Computed properties of SnSiO3 (Pm-3m)

This crystal was modelled from PbSiO3 (Pm-3m; itself a randomly generated crystal) by replacing Pb by Sn.

How was it computed?
The geometry is from PBE (VASP, 520 eV cutoff) under symmetry constraints. Single-point runs followed with the hybrid PBE0@PBE (GPAW). Values from the machine-learned potential MACE-MPA-0 follow a separate relaxation.

Computing times, on virtual CPUs of a shared server
Method | k-points | One run
PBE (VASP) | 7×7×7 | not given
r2SCAN (VASP) | 7×7×7 | not given
PBE0@PBE (GPAW) | 4×4×4 | 50 s on 2 CPUs
MACE-MPA-0 | n/a | under 1 s on 1 CPU
One run is the wall time to compute the 5-atom cell from scratch, at fixed geometry with those k-points, plus any analysis of its bands, orbitals and charges, which differs between methods.

A machine-learned potential finds that this structure, once disturbed, distorts and gains at least 298 meV per atom.

What does the calculation predict?
Property | Method and value
Band gap (eV) | PBE gives 0.79, PBE0@PBE gives 2.62
Formation energy (eV/atom) | PBE gives −1.720, MACE-MPA-0 gives −1.822
Volume per atom (Å³) | PBE gives 10.22, MACE-MPA-0 gives 10.40
Bulk modulus (GPa) | PBE gives 203, MACE-MPA-0 gives 185
Harmonic-mean electron mass (m_e) | PBE gives 0.302
Harmonic-mean hole mass (m_e) | PBE gives 0.40

In PBE the gap is indirect; the valence edge is mainly O p and Sn s; the conduction edge is mainly Si s and O s.

What is known of its stability?
At 0 K, PBE finds it unstable, with imaginary vibration at the zone centre (down to 79i cm⁻¹), though local-orbital revPBE in the program SIESTA finds no imaginary vibration at the zone centre.

Where are the atoms?
data_SnSiO3
_symmetry_space_group_name_H-M 'Pm-3m'
_symmetry_Int_Tables_number 221
_cell_length_a 3.711
_cell_length_b 3.711
_cell_length_c 3.711
_cell_angle_alpha 90
_cell_angle_beta 90
_cell_angle_gamma 90
loop_
_atom_site_label
_atom_site_fract_x
_atom_site_fract_y
_atom_site_fract_z
O1 0 0.5 0.5
Si1 0.5 0.5 0.5
Sn1 0 0 0